Relaxed point defects in Cu2S5Al3PMg (P-4m2)

Each is one defect in a periodic cell, named by the atoms that it adds and removes. Nearby atoms may have rearranged, and its site needn't be the most stable one. Unless it was free, the lattice is the bulk crystal's, which may come from another functional.

Cu in place of one P atom (Al24Cu17Mg8P7S40, charge -1, atomic moments summing to 0.4 μB), loosely relaxed in r2SCAN:
96
Lattice="7.5728 7.5728 0 -7.5728 7.5728 0 0 0 16.2251" pbc="T T T"
Cu 7.54 7.56 0.004
Cu -0.032 11.288 0.018
Cu -0.024 3.881 0.064
Cu 3.8 11.257 0.05
S 1.906 3.797 1.31
S -5.673 7.571 1.296
S -1.897 7.573 1.329
S 1.898 7.571 1.294
S 5.646 7.566 1.334
S 1.885 11.34 1.312
S -1.914 11.352 1.334
S -1.906 3.781 1.371
Al -5.648 5.678 2.585
Al -1.939 5.688 2.622
Al 1.934 5.686 2.592
Al 5.634 5.675 2.612
Al -5.638 9.462 2.586
Al -1.935 9.46 2.612
Al 1.932 9.454 2.596
Al 5.641 9.451 2.628
S -3.804 5.681 3.911
S 3.779 5.681 3.914
S -3.793 9.471 3.912
S 3.777 9.457 3.918
P 0.015 1.887 3.965
P 0.008 5.684 3.959
P 0.004 9.464 3.96
P 0.004 13.243 3.961
Cu -3.789 7.576 5.225
Cu 3.784 7.567 5.24
Cu -3.776 11.363 5.24
Cu 3.777 11.358 5.227
Al 0.015 3.788 5.335
Al -7.564 7.565 5.345
Al 0.016 7.574 5.342
Al 0.004 11.352 5.346
S -1.887 3.778 6.561
S 1.902 3.833 6.587
S -5.673 7.568 6.584
S -1.883 7.581 6.567
S 1.897 7.575 6.601
S 5.684 7.562 6.582
S 1.891 11.318 6.594
S -1.883 11.376 6.602
Mg 1.899 1.923 8.066
Mg -1.832 5.675 8.061
Mg 1.9 5.703 8.148
Mg -1.84 9.467 8.095
Mg 5.672 9.463 8.087
Mg 1.875 13.224 8.082
Mg -1.867 13.266 8.141
Mg 1.878 9.445 8.15
S 0.001 2.015 9.539
S -3.748 5.543 9.478
S -3.762 9.484 9.52
S 0.001 5.715 9.637
S 3.802 5.655 9.636
S 3.797 9.44 9.616
S 0.027 13.284 9.62
S 0.001 9.497 9.664
Al -4.033 7.482 10.623
Al -7.252 7.703 10.76
Al -0.07 7.594 10.907
Al 3.864 7.557 10.892
Cu 0.024 3.835 11.022
Cu -3.83 11.313 11.012
Cu 3.747 11.322 11.013
Cu 0.035 11.409 11.034
P -2.082 7.557 12.181
P 1.9 7.57 12.234
P 5.855 7.593 12.196
S -1.902 3.785 12.298
Cu -5.569 7.556 12.338
S -1.901 11.362 12.292
S 1.876 3.727 12.371
S 1.899 11.41 12.384
Al -1.888 1.921 13.602
Al 1.9 5.627 13.592
Al -1.93 5.651 13.592
Al -1.984 9.484 13.57
Al 1.864 9.508 13.597
Al -1.822 13.235 13.58
Al 1.756 1.811 13.733
Al -5.61 5.741 13.767
S -0.007 5.697 14.875
S 3.822 5.685 14.855
S -0.059 9.443 14.862
S 3.769 9.439 14.878
S -3.811 9.494 14.943
S -0.111 1.96 15.038
S -3.701 5.601 15.031
S -0.016 13.201 14.985
Cu 3.797 3.823 16.209
Cu -3.768 7.578 16.196
Cu -0.012 7.576 16.217
Cu 3.786 7.551 16.193

Cu in place of one P atom (Al24Cu17Mg8P7S40, charge -3, atomic moments summing to 0.4 μB), loosely relaxed in r2SCAN:
96
Lattice="7.5728 7.5728 0 -7.5728 7.5728 0 0 0 16.2251" pbc="T T T"
Cu -0.035 11.311 0.007
Cu -0.023 3.868 0.064
Cu 3.81 11.266 0.054
S 1.913 3.795 1.317
S -5.676 7.571 1.278
S -1.912 7.574 1.332
S 1.901 7.569 1.304
S 5.677 7.564 1.331
S 1.888 11.342 1.318
S -1.9 3.781 1.392
S -1.904 11.354 1.355
Al -5.646 5.687 2.57
Al -1.94 5.691 2.624
Al 1.934 5.68 2.592
Al 5.646 5.678 2.612
Al 5.653 9.445 2.626
Al -5.636 9.451 2.572
Al -1.933 9.459 2.614
Al 1.934 9.458 2.593
S -3.809 5.692 3.912
S 3.782 5.676 3.913
S -3.797 9.46 3.913
S 3.78 9.46 3.916
P 0.025 1.878 3.968
P 0.011 5.675 3.967
P 0.01 9.468 3.966
P 0.014 13.251 3.965
Cu 3.784 3.782 5.241
Cu 3.785 7.567 5.231
Cu 3.754 11.365 5.227
Al 0.026 3.775 5.346
Cu -3.801 7.576 5.25
Al 0.015 7.573 5.342
Al -7.547 7.565 5.365
Al 0.009 11.36 5.356
S -1.893 3.786 6.537
S 1.903 3.797 6.611
S -5.675 7.567 6.621
S -1.877 7.578 6.565
S 1.898 7.574 6.591
S 5.682 7.562 6.568
S 1.885 11.348 6.617
S -1.888 11.361 6.586
Mg -1.846 5.671 8.078
Mg 1.894 5.694 8.146
Mg -1.857 9.464 8.119
Mg 5.66 9.47 8.082
Mg -1.882 13.254 8.136
Mg 1.892 1.895 8.175
Mg 1.874 9.45 8.151
Mg 1.866 13.248 8.188
S -0.06 2.034 9.54
S -3.721 5.539 9.502
S -3.737 9.458 9.545
S 0.003 5.739 9.616
S 3.786 5.657 9.613
S 3.788 9.414 9.594
S 0.007 9.495 9.646
S -0.039 13.286 9.609
Al -4.039 7.444 10.817
Al 3.831 7.545 10.905
Al -0.038 7.604 10.924
Al -7.293 7.734 10.884
Cu 0.015 3.858 11.009
Cu -3.815 11.306 10.988
Cu 3.759 11.298 10.998
Cu 0.025 11.421 11.013
P -1.982 7.55 12.189
P 1.902 7.574 12.242
P 5.762 7.597 12.194
S -1.899 3.784 12.307
S 1.885 3.832 12.338
Cu -5.639 7.563 12.316
S 1.9 11.31 12.349
S -1.9 11.362 12.299
Al 1.744 1.813 13.532
Al -1.886 1.911 13.604
Al -1.916 5.661 13.598
Al 1.915 5.66 13.601
Al -5.56 5.751 13.559
Al -1.994 9.471 13.569
Al 1.861 9.481 13.607
Al -1.802 13.248 13.575
S 0.012 5.696 14.899
S 3.834 5.69 14.875
S -0.06 9.445 14.881
S 3.765 9.441 14.899
S -3.813 9.521 14.93
S 0.013 13.183 14.949
S -0.09 1.986 15.007
S -3.698 5.579 15.01
Cu -3.774 7.579 16.137
Cu 3.816 3.818 16.209
Cu -0.018 7.579 16.223
Cu 3.799 7.553 16.205
Cu 7.551 7.562 16.152

Cu in place of one Mg atom (Al24Cu17Mg7P8S40, charge -1), relaxed in r2SCAN:
96
Lattice="7.5728 7.5728 0 -7.5728 7.5728 0 0 0 16.2251" pbc="T T T"
Cu -3.785 3.787 -0.001
Cu -0.001 3.792 0.014
Cu 3.789 3.789 -0.001
Cu -0.002 11.359 0.015
S -1.901 3.784 1.321
S 1.902 3.789 1.316
S -5.67 7.57 1.312
S -1.897 7.565 1.32
S 1.903 7.573 1.312
S 5.67 7.57 1.317
S -1.899 11.362 1.324
S 1.902 11.355 1.317
Al -5.637 5.678 2.614
Al -1.923 5.672 2.626
Al 1.932 5.679 2.616
Al 5.647 5.681 2.625
Al -5.637 9.466 2.614
Al -1.929 9.463 2.616
Al 1.933 9.464 2.614
Al 5.645 9.464 2.619
S -3.785 5.679 3.922
S 3.785 5.669 3.922
S -3.781 9.467 3.916
S 3.784 9.467 3.923
P 0.004 1.897 3.965
P 0.012 5.66 3.988
P 0.006 9.469 3.98
P 0.012 13.254 3.98
Cu 3.786 7.568 5.241
Cu -3.789 3.788 5.262
Cu 3.733 3.781 5.274
Cu -3.815 7.57 5.259
Al 0.047 3.764 5.401
Al -7.533 7.586 5.373
Al 0.006 7.564 5.357
Al 0.003 11.363 5.371
S -1.887 3.786 6.612
S 1.896 7.544 6.605
S -5.677 7.645 6.615
S -1.894 7.571 6.583
S 5.688 7.577 6.585
S -1.898 11.362 6.607
S 1.891 11.374 6.63
S 1.892 3.68 6.672
Mg -1.802 1.885 8.121
Mg 1.889 5.602 8.103
Mg -1.88 5.688 8.11
Mg -5.685 5.768 8.094
Cu -5.739 9.403 8.112
Mg -1.972 9.458 8.115
Mg 1.88 9.45 8.11
Mg -1.876 13.268 8.107
S -3.893 9.466 9.547
S 0.075 1.894 9.602
S -3.786 5.685 9.606
S 0.003 5.674 9.636
S 3.794 5.673 9.611
S -0.029 9.465 9.61
S 3.806 9.464 9.587
S 0.007 13.259 9.63
Al 0.013 0.036 10.842
Al -3.801 7.619 10.814
Al 3.79 7.575 10.842
Al -0.006 7.576 10.856
Cu 0.004 3.74 10.983
Cu -3.783 3.783 10.967
Cu -3.787 11.307 10.953
Cu -0.003 11.356 10.984
P -5.671 7.575 12.248
P -1.908 7.582 12.232
P 1.896 7.578 12.238
P 5.68 7.58 12.236
S -1.894 3.786 12.301
S 1.897 3.79 12.305
S -1.899 11.359 12.298
S 1.896 11.356 12.297
Al -1.89 1.931 13.602
Al 1.895 1.933 13.602
Al -1.898 5.649 13.592
Al 1.895 5.644 13.601
Al -1.892 9.505 13.6
Al 1.895 9.504 13.604
Al -1.889 13.219 13.594
Al 1.894 13.217 13.597
S 0.001 1.904 14.907
S -3.787 5.67 14.898
S -0.004 5.675 14.896
S 3.792 5.674 14.896
S -3.782 9.475 14.902
S 0.002 9.475 14.903
S 3.788 9.476 14.899
S 0.001 13.24 14.901
Cu -3.783 7.571 16.209
Cu -0.001 7.572 16.223
Cu 3.788 7.573 16.207
Cu 7.571 7.571 16.223

Cu in place of one Al atom (Al23Cu17Mg8P8S40, charge -2), loosely relaxed in r2SCAN:
96
Lattice="7.5728 7.5728 0 -7.5728 7.5728 0 0 0 16.2251" pbc="T T T"
Cu -3.777 3.786 0.01
Cu 3.775 3.786 0.01
Cu -0.001 7.574 0.014
Cu -0.002 11.359 0.032
Cu -0.001 15.143 0.014
Cu -0.001 3.786 0.06
S -1.91 3.786 1.332
S 1.908 3.785 1.332
S -5.667 7.574 1.309
S -1.906 7.57 1.309
S 1.906 7.571 1.309
S 5.666 7.574 1.309
S -1.907 11.359 1.315
S 1.905 11.36 1.314
Al -5.633 5.686 2.612
Al 5.633 5.686 2.612
Al -1.939 9.459 2.612
Al 1.941 9.46 2.611
Al -1.87 1.892 2.66
Al 1.87 1.892 2.661
Al -1.87 5.68 2.661
Al 1.872 5.679 2.659
S -3.786 5.668 3.909
S 3.787 5.669 3.91
S -3.787 9.475 3.909
S 3.787 9.476 3.91
P -0.001 1.95 4.016
P 0.002 5.623 4.016
P 0.001 9.469 3.963
P 0 13.247 3.964
Cu -3.787 7.571 5.22
Cu 3.786 7.573 5.22
Al 0.001 0.046 5.298
Cu -3.777 3.782 5.268
Cu 3.782 3.785 5.263
Al -0.001 7.526 5.299
Cu 0.003 3.787 5.38
Al 0.001 11.358 5.351
S -1.954 3.786 6.639
S 1.959 3.786 6.638
S -5.683 7.562 6.581
S -1.89 7.582 6.581
S 1.889 7.582 6.58
S 5.684 7.563 6.58
S -1.873 11.36 6.615
S 1.874 11.358 6.616
Mg -1.884 1.923 8.052
Mg 1.887 1.924 8.052
Mg -1.885 5.648 8.052
Mg 1.886 5.648 8.051
Mg -5.682 5.695 8.09
Mg 5.683 5.696 8.089
Mg -1.889 9.45 8.089
Mg 1.891 9.449 8.089
S 0.001 1.881 9.62
S -3.785 5.691 9.613
S 0.001 5.69 9.62
S 3.786 5.69 9.612
S -3.786 9.453 9.613
S 0.001 9.467 9.631
S 3.788 9.454 9.613
S 0.001 13.25 9.632
Al 0 0.004 10.859
Al -3.785 7.572 10.859
Al 0.001 7.567 10.859
Al 3.787 7.572 10.857
Cu -3.784 3.786 10.968
Cu 0 3.786 10.968
Cu 3.784 3.786 10.968
Cu 0 11.358 10.998
S -1.89 3.785 12.302
S 1.89 3.786 12.302
P -5.679 7.574 12.254
P -1.892 7.57 12.254
P 1.895 7.57 12.254
P 5.679 7.575 12.254
S -1.898 11.359 12.307
S 1.899 11.358 12.307
Al -1.886 1.934 13.616
Al 1.89 1.934 13.615
Al -1.887 5.637 13.616
Al 1.889 5.638 13.616
Al -1.893 9.503 13.614
Al 1.894 9.502 13.614
Al -1.892 13.215 13.614
Al 1.895 13.215 13.613
S 0.002 1.909 14.915
S -3.784 5.669 14.899
S 0.001 5.663 14.915
S 3.786 5.67 14.899
S -3.787 9.475 14.9
S 0 9.478 14.906
S 3.789 9.475 14.899
S 0.001 13.239 14.907
Cu -3.787 7.572 16.213
Cu 3.785 7.573 16.213

Cu in place of one Al atom (Al23Cu17Mg8P8S40, charge -1, atomic moments summing to 0.7 μB), relaxed in r2SCAN:
96
Lattice="7.5728 7.5728 0 -7.5728 7.5728 0 0 0 16.2251" pbc="T T T"
Cu -0.001 3.786 0.045
Cu -0.001 7.578 0.005
Cu -3.776 11.358 -0.001
Cu -0.001 11.359 0.023
Cu 3.774 11.359 0
Cu -0.001 15.139 0.005
S -1.92 3.785 1.306
S 1.918 3.786 1.306
S -5.67 7.579 1.313
S -1.902 7.565 1.313
S 1.903 7.565 1.312
S 5.671 7.579 1.313
S -1.896 11.359 1.324
S 1.895 11.358 1.324
Al -1.905 1.907 2.627
Al 1.907 1.907 2.626
Al -5.64 5.687 2.609
Al -1.906 5.664 2.627
Al 1.906 5.665 2.627
Al 5.641 5.688 2.61
Al -1.932 9.457 2.609
Al 1.932 9.456 2.61
S -3.791 5.667 3.911
S 3.792 5.667 3.911
S -3.781 9.477 3.911
S 3.782 9.477 3.911
P 0.001 1.972 3.971
P 0 5.599 3.971
P 0 9.457 3.972
P 0.001 13.26 3.971
Cu -3.787 7.572 5.215
Cu 3.786 7.572 5.214
Al 0 0.062 5.325
Cu -3.771 3.785 5.27
Cu 3.772 3.786 5.269
Al 0.001 7.509 5.325
Cu 0.001 3.786 5.378
Al 0.001 11.359 5.365
S -1.941 3.786 6.626
S 1.943 3.785 6.626
S -5.68 7.582 6.581
S -1.893 7.562 6.58
S 1.894 7.562 6.581
S 5.679 7.582 6.581
S -1.88 11.358 6.618
S 1.881 11.359 6.619
Mg -1.89 1.926 8.083
Mg 1.892 1.926 8.083
Mg -1.89 5.646 8.083
Mg 1.892 5.645 8.083
Mg -5.689 5.702 8.096
Mg 5.69 5.702 8.095
Mg -1.883 9.442 8.095
Mg 1.884 9.442 8.095
S 0.001 1.89 9.627
S -3.793 5.685 9.613
S 0.001 5.682 9.627
S 3.795 5.687 9.613
S -3.778 9.459 9.613
S 0.001 9.463 9.632
S 3.78 9.458 9.613
S 0 13.254 9.632
Al 0.002 0.006 10.864
Al -3.786 7.572 10.858
Al -0.001 7.566 10.865
Al 3.787 7.572 10.859
Cu -3.786 3.785 10.975
Cu 0 3.786 10.987
Cu 3.786 3.786 10.974
Cu 0 11.358 10.996
S -1.894 3.786 12.311
S 1.895 3.786 12.311
P -5.675 7.573 12.255
P -1.897 7.572 12.255
P 1.895 7.571 12.254
P 5.679 7.573 12.254
S -1.896 11.358 12.309
S 1.896 11.359 12.309
Al -1.889 1.931 13.615
Al 1.89 1.931 13.616
Al -1.888 5.64 13.616
Al 1.891 5.641 13.615
Al -1.89 9.503 13.612
Al 1.893 9.503 13.611
Al -1.891 13.214 13.612
Al 1.892 13.214 13.612
S 0 1.907 14.916
S -3.788 5.671 14.903
S 0.002 5.665 14.916
S 3.79 5.671 14.904
S -3.783 9.473 14.903
S 0.002 9.478 14.91
S 3.784 9.474 14.903
S 0 13.24 14.91
Cu -3.787 7.572 16.214
Cu 3.786 7.572 16.214

Mg in place of one S atom (Al24Cu16Mg9P8S39, charge +2), relaxed in r2SCAN:
96
Lattice="7.5728 7.5728 0 -7.5728 7.5728 0 0 0 16.2251" pbc="T T T"
Cu -7.551 7.573 0.073
Cu 0.022 7.573 0.073
Cu -0.049 11.36 0.085
Mg 0.676 3.783 0.504
Cu 3.282 3.786 0.564
S -5.62 7.546 1.304
S -1.889 7.591 1.332
S 1.953 7.601 1.304
S 5.684 7.555 1.332
S -2.022 11.36 1.348
S 1.946 11.359 1.301
S -1.782 3.786 1.373
Al -5.581 5.664 2.626
Al 2.114 5.7 2.552
Al -5.46 9.444 2.555
Al -1.87 9.475 2.65
Al 1.992 9.482 2.626
Al -1.872 5.748 2.663
Al 5.701 9.398 2.664
Al -1.869 13.243 2.65
P 0.124 1.927 3.912
P 0.125 5.648 3.91
S -3.728 5.667 3.933
S 3.844 9.479 3.934
S 3.858 5.685 3.961
S -3.715 9.462 3.962
P 0.069 9.482 3.979
P 0.07 13.236 3.98
Cu -3.734 3.787 5.287
Al -7.471 7.585 5.326
Cu -3.724 7.554 5.271
Al 0.102 7.561 5.326
Cu 3.849 7.592 5.271
Cu -3.737 11.36 5.281
Al 0.078 3.788 5.359
Al 0.06 11.359 5.398
S -1.822 3.787 6.603
S 1.944 3.786 6.639
S -5.616 7.577 6.609
S -1.803 7.554 6.563
S 1.957 7.569 6.609
S 5.77 7.592 6.563
S -1.84 11.359 6.635
S 1.95 11.361 6.647
Mg -1.866 1.885 8.117
Mg 1.882 1.883 8.146
Mg -5.683 5.695 8.147
Mg -1.865 5.689 8.117
Mg 1.881 5.689 8.145
Mg -1.859 9.436 8.115
Mg 1.89 9.453 8.146
Mg -1.86 13.283 8.115
S -3.769 5.686 9.641
S 3.8 5.675 9.624
S -3.772 9.473 9.624
S 3.803 9.458 9.641
S -0.008 1.883 9.68
S -0.008 5.691 9.68
S 0.004 9.473 9.674
S 0.003 13.246 9.673
Al -3.801 7.589 10.873
Al -0.015 7.588 10.913
Al 3.773 7.557 10.877
Al -0.01 15.131 10.912
Cu -0.016 3.787 11.019
Cu 3.786 3.787 11.006
Cu -0.042 11.359 11.047
Cu 3.755 11.359 11.003
S -1.916 3.787 12.324
S 1.882 3.787 12.329
P 5.65 7.503 12.296
P -5.682 7.579 12.297
P -1.929 7.644 12.298
P 1.887 7.568 12.295
S 1.868 11.359 12.346
S -1.926 11.359 12.381
Al 1.91 1.943 13.63
Al 1.91 5.631 13.63
Al -1.975 5.7 13.561
Al 5.597 9.447 13.56
Al 1.835 9.505 13.641
Al 1.835 13.213 13.641
Al -1.944 9.545 13.726
Al -1.945 13.175 13.725
S -3.81 5.702 14.918
S 3.763 9.446 14.92
S -0.022 1.906 14.953
S -0.021 5.667 14.953
S -0.025 9.472 14.98
S -0.027 13.248 14.979
S 3.705 5.561 15.061
S -3.868 9.585 15.06
Cu -1.409 3.787 15.259
Cu -3.727 3.788 16.191
Cu -3.753 7.596 16.195
Cu 3.82 7.551 16.195

Mg in place of one S atom (Al24Cu16Mg9P8S39, charge -2), loosely relaxed in r2SCAN:
96
Lattice="7.5728 7.5728 0 -7.5728 7.5728 0 0 0 16.2251" pbc="T T T"
Cu 0.041 7.63 0.099
Cu -0.042 11.358 0.101
Cu 0.041 15.089 0.098
Mg 0.878 3.788 0.604
Cu 3.209 3.786 1.311
S -1.897 7.584 1.347
S 5.676 7.563 1.346
S 1.964 11.36 1.302
S -1.714 3.787 1.357
S -5.627 7.383 1.354
S 1.946 7.763 1.355
S -2.036 11.36 1.419
Al 2.15 5.726 2.386
Al -5.423 9.42 2.386
Al -1.835 1.862 2.657
Al -5.584 5.585 2.658
Al -1.835 5.711 2.657
Al 5.646 5.69 2.687
Al -1.927 9.456 2.687
Al 1.989 9.562 2.658
P 0.148 1.893 3.915
P 0.149 5.682 3.915
S -3.705 5.632 3.952
S 3.832 5.735 4.019
S -3.741 9.412 4.019
P 0.043 9.493 4.011
S 3.868 9.515 3.952
P 0.043 13.225 4.011
Cu -3.739 3.787 5.337
Al 0.105 3.787 5.301
Cu -3.703 7.512 5.286
Al 0.081 7.547 5.32
Al -7.491 7.6 5.319
Cu 3.87 7.635 5.287
Cu -3.743 11.36 5.266
Al 0.007 11.359 5.414
S -1.792 3.786 6.596
S -5.624 7.57 6.601
S -1.799 7.556 6.604
S 1.949 7.576 6.601
S 5.774 7.591 6.603
S 1.942 3.787 6.658
S -1.874 11.36 6.684
S 1.907 11.359 6.668
Mg -1.865 1.902 8.105
Mg -1.866 5.671 8.105
Mg 1.914 5.708 8.138
Mg 5.686 5.721 8.142
Mg -5.659 9.438 8.137
Mg -1.888 9.426 8.142
Mg 1.813 9.429 8.13
Mg 1.812 13.289 8.13
S -3.822 5.743 9.532
S 3.751 9.404 9.532
S 0.01 1.895 9.618
S 0.01 5.679 9.617
S 3.802 5.695 9.66
S -0.037 9.431 9.687
S -3.772 9.451 9.659
S -0.037 13.287 9.688
Cu 3.551 11.359 10.752
Al -0.051 0.054 10.932
Al -3.769 7.544 10.922
Al -0.05 7.519 10.932
Al 3.8 7.603 10.921
Cu -0.004 3.787 10.996
Cu 3.742 3.786 11.031
Cu -0.069 11.359 11.005
S -2.086 3.786 11.92
P -5.699 7.586 12.252
P 1.872 7.56 12.255
S -1.933 11.361 12.331
S 1.825 11.36 12.301
S 1.85 3.786 12.351
P -1.907 7.437 12.362
P 5.662 7.706 12.359
Al 5.636 5.682 13.632
Al -1.938 9.464 13.63
Al 1.775 9.488 13.609
Al 1.776 13.231 13.609
Al -2.044 2.292 13.662
Al -2.045 5.28 13.662
Al 1.982 5.658 13.668
Al -5.59 9.487 13.668
S -3.961 5.77 14.875
S 3.611 9.375 14.875
S -0.068 9.493 14.944
S -0.067 13.225 14.945
S 3.821 5.603 14.959
S -3.751 9.543 14.959
S 0.211 1.859 15.064
S 0.212 5.715 15.064
Cu -1.1 3.787 15.204
Cu -3.495 3.787 15.902
Cu 3.781 7.511 16.217
Cu -3.793 7.635 16.217

Mg in place of one S atom (Al24Cu16Mg9P8S39, charge -4), loosely relaxed in r2SCAN:
96
Lattice="7.5728 7.5728 0 -7.5728 7.5728 0 0 0 16.2251" pbc="T T T"
Cu 0.036 3.843 0.09
Cu -3.821 3.886 0.064
Cu -0.098 7.572 0.09
Cu -3.822 11.26 0.063
Cu 0.036 11.301 0.09
Mg -6.779 7.573 0.878
S -1.898 3.804 1.345
S 1.882 7.572 1.303
S -1.899 11.341 1.345
S 1.911 3.952 1.399
Cu -4.407 7.568 1.403
S -2.086 7.572 1.446
S 5.857 7.571 1.414
S 1.91 11.19 1.398
Al -5.439 5.658 2.471
Al -5.44 9.483 2.471
Al -1.823 1.95 2.674
Al -1.934 5.649 2.703
Al 1.954 5.796 2.669
Al 1.955 9.347 2.67
Al -1.933 9.496 2.702
Al -1.823 13.194 2.674
S 3.852 5.719 3.944
S 3.853 9.423 3.944
P 0.138 1.915 3.96
P 0.027 5.685 4.035
P 0.027 9.458 4.034
P 0.139 13.229 3.96
S -3.727 5.568 4.064
S -3.726 9.575 4.062
Cu -3.726 7.572 5.196
Al 0.024 3.763 5.344
Cu 3.845 3.89 5.336
Al -7.451 7.572 5.281
Cu 3.846 7.571 5.297
Cu 3.846 11.252 5.338
Al 0.024 11.38 5.344
Al 0.033 7.572 5.38
S 1.909 3.804 6.65
S -5.603 7.572 6.601
S -1.86 7.571 6.644
S 1.931 7.572 6.62
S 5.791 7.572 6.582
S 1.909 11.34 6.65
S -1.835 3.755 6.662
S -1.835 11.388 6.661
Mg -5.67 5.692 8.101
Mg -1.881 5.662 8.122
Mg 1.838 5.699 8.128
Mg 5.708 5.714 8.125
Mg 1.838 9.445 8.128
Mg 5.709 9.429 8.125
Mg -5.67 9.452 8.101
Mg -1.881 9.48 8.122
S 0.028 1.906 9.616
S -3.779 5.666 9.62
S 3.76 5.653 9.569
S -3.779 9.479 9.62
S 3.76 9.492 9.569
S 0.028 13.24 9.616
S -0.032 5.666 9.664
S -0.031 9.479 9.663
Al -7.561 7.573 10.831
Al 3.721 7.573 10.778
Al -3.801 7.573 10.86
Al -0.032 7.573 10.885
Cu -3.747 3.781 11.026
Cu -0.11 3.767 11.026
Cu -3.747 11.365 11.026
Cu -0.108 11.379 11.026
P 5.631 7.572 12.062
S 1.853 3.783 12.24
P -5.684 7.573 12.245
P 1.862 7.573 12.24
S 1.854 11.363 12.241
P -1.926 7.573 12.262
S -1.923 3.677 12.412
S -1.922 11.47 12.412
Al -5.596 5.617 13.596
Al -1.965 5.597 13.616
Al 1.773 5.618 13.584
Al -5.596 9.53 13.595
Al -1.965 9.55 13.615
Al 1.773 9.527 13.584
Al 5.589 5.909 13.758
Al 5.59 9.236 13.757
S 0.131 2.01 14.915
S 3.59 5.517 14.88
S -3.792 5.729 14.928
S -0.082 5.701 14.917
S -3.792 9.417 14.927
S -0.082 9.444 14.917
S 3.591 9.629 14.879
S 0.131 13.135 14.915
Cu 6.684 7.573 15.197
Cu 4.362 7.573 15.357

Mg in place of one S atom (Al24Cu16Mg9P8S39, charge +1, atomic moments summing to 0.4 μB), loosely relaxed in r2SCAN:
96
Lattice="7.5728 7.5728 0 -7.5728 7.5728 0 0 0 16.2251" pbc="T T T"
Cu -7.562 7.562 0.07
Cu 0.012 7.584 0.07
Cu -0.062 11.36 0.082
Mg 0.704 3.786 0.705
Cu 3.226 3.789 0.829
S -5.632 7.461 1.295
S -1.899 7.593 1.336
S 5.673 7.553 1.336
S 1.941 7.685 1.295
S 1.946 11.36 1.297
S -1.801 3.786 1.405
S -2.027 11.36 1.366
Al 2.12 5.703 2.433
Al -5.454 9.443 2.433
Al -5.586 5.641 2.634
Al 1.987 9.505 2.634
Al -1.871 5.762 2.688
Al 5.702 9.383 2.689
Al -1.893 9.473 2.668
Al -1.892 13.246 2.668
P 0.136 1.911 3.902
S -3.735 5.659 3.95
P 0.136 5.664 3.901
S 3.838 9.487 3.95
S 3.826 5.7 3.951
S -3.748 9.447 3.95
P 0.059 9.486 3.989
P 0.059 13.231 3.99
Cu -3.735 3.787 5.309
Al 0.085 3.788 5.323
Al -7.476 7.594 5.32
Cu -3.724 7.559 5.268
Al 0.097 7.552 5.321
Cu 3.849 7.588 5.268
Cu -3.749 11.36 5.254
Al 0.038 11.358 5.403
S -1.808 3.786 6.598
S 1.938 3.786 6.631
S -5.619 7.572 6.609
S -1.804 7.556 6.569
S 1.954 7.574 6.61
S 5.769 7.59 6.569
S -1.863 11.36 6.638
S 1.935 11.36 6.652
Mg -1.858 1.887 8.107
Mg 1.884 1.884 8.129
Mg -5.684 5.697 8.141
Mg -1.857 5.686 8.106
Mg 1.883 5.689 8.129
Mg 5.708 5.711 8.113
Mg -1.864 9.435 8.112
Mg 1.889 9.45 8.141
S -3.765 5.685 9.627
S 3.795 5.676 9.62
S -3.777 9.47 9.62
S 3.807 9.461 9.627
S 0 1.885 9.67
S 0 5.689 9.67
S 0.003 9.472 9.666
S 0.003 13.246 9.666
Al -3.8 7.583 10.87
Al -0.009 7.585 10.905
Al 3.774 7.563 10.87
Al -0.009 15.134 10.904
Cu -0.009 3.787 11.014
Cu 3.783 3.787 11.005
Cu -0.027 11.359 11.042
Cu 3.765 11.359 10.992
S -1.911 3.787 12.312
S 1.88 3.787 12.33
P 5.653 7.517 12.281
P -5.683 7.584 12.291
P -1.922 7.63 12.28
P 1.89 7.563 12.291
S 1.88 11.359 12.34
S -1.918 11.36 12.36
Al 1.922 1.945 13.643
Al 1.922 5.628 13.642
Al -1.95 5.688 13.566
Al 1.844 9.503 13.637
Al 5.622 9.459 13.566
Al 1.844 13.216 13.637
Al -1.95 9.537 13.703
Al -1.95 13.182 13.703
S -0.025 1.894 14.95
S -3.798 5.698 14.908
S -0.025 5.68 14.95
S 3.775 9.449 14.908
S 3.728 5.565 15.032
S -0.029 9.478 14.96
S -3.845 9.581 15.032
S -0.029 13.241 14.96
Cu -1.312 3.787 15.362
Cu -3.707 3.787 16.182
Cu 3.805 7.536 16.194
Cu -3.767 7.61 16.194
